Relaxed crystal structures

Na3AuO3 (P42/mnm), relaxed in r2SCAN:
{"group": "P4_2/mnm", "cell": {"a": 9.345, "c": 4.523}, "sites": [["Au", "4f", 0.1171, 0.1171, 0], ["Na", "4f", 0.3554, 0.3554, 0], ["Na", "8i", 0.3759, 0.8787, 0], ["O", "4g", 0.1031, 0.8969, 0], ["O", "8i", 0.3298, 0.1154, 0]]}

KNa2AuO2 (Ibam), relaxed in r2SCAN:
{"group": "Ibam", "cell": {"a": 5.646, "b": 10.926, "c": 6.385}, "sites": [["Au", "4c", 0, 0, 0], ["K", "4b", 0.5, 0, 0.25], ["Na", "8g", 0, 0.233, 0.25], ["O", "8j", 0.2393, 0.1439, 0]]}

KNa2AuO2 (C2/c), relaxed in r2SCAN:
{"group": "C2/c", "cell": {"a": 12.228, "b": 5.583, "c": 7.081, "beta": 110.6}, "sites": [["Au", "4a", 0, 0, 0], ["K", "4e", 0, 0.4956, 0.25], ["Na", "8f", 0.2106, -0.0381, 0.3651], ["O", "8f", 0.1379, 0.2235, 0.0939]]}

Na5AuO3 (Ibam), relaxed in r2SCAN:
{"group": "Ibam", "cell": {"a": 5.454, "b": 10.853, "c": 17.805}, "sites": [["Na", "4c", 0, 0, 0], ["Au", "8h", 0, 0, 0.1661], ["Na", "4b", 0.5, 0, 0.25], ["Na", "8i", 0, 0.5, 0.5821], ["Na", "8g", 0, 0.2395, 0.25], ["Na", "16k", 0.0344, 0.2399, 0.0811], ["O", "8j", 0.3046, 0.1396, 0], ["O", "16k", 0.2627, 0.1338, 0.3332]]}

K3AuO2 (Ibam), relaxed in r2SCAN:
{"group": "Ibam", "cell": {"a": 5.967, "b": 11.716, "c": 7.001}, "sites": [["Au", "4c", 0, 0, 0], ["K", "4b", 0.5, 0, 0.25], ["K", "8g", 0, 0.2342, 0.25], ["O", "8j", 0.2449, 0.1236, 0]]}

K3AuO2 (P41212), relaxed in r2SCAN:
{"group": "P4_12_12", "cell": {"a": 8.781, "c": 13.288}, "sites": [["K", "4a", 0.0218, 0.0218, 0], ["K", "4a", 0.4472, 0.4472, 0], ["K", "8b", 0.0331, 0.4424, 0.0016], ["K", "8b", 0.139, 0.7362, 0.8559], ["Au", "8b", 0.2366, 0.2385, 0.1623], ["O", "8b", 0.0079, 0.2388, 0.1634], ["O", "8b", 0.0353, 0.735, 0.0851]]}

K3AuO2 (C2/c), relaxed in r2SCAN:
{"group": "C2/c", "cell": {"a": 13.046, "b": 5.766, "c": 7.796, "beta": 110.68}, "sites": [["Au", "4a", 0, 0, 0], ["K", "4e", 0, 0.5, 0.25], ["K", "8f", 0.2137, 0.9909, 0.373], ["O", "8f", 0.1193, 0.2416, 0.0735]]}

K3AuO2 (R-3c), relaxed in r2SCAN:
{"group": "R-3c", "cell": {"a": 7.73, "c": 15.229}, "sites": [["Au", "6b", 0, 0, 0], ["O", "12c", 0, 0, 0.132], ["K", "18e", 0.2597, 0, 0.25]]}
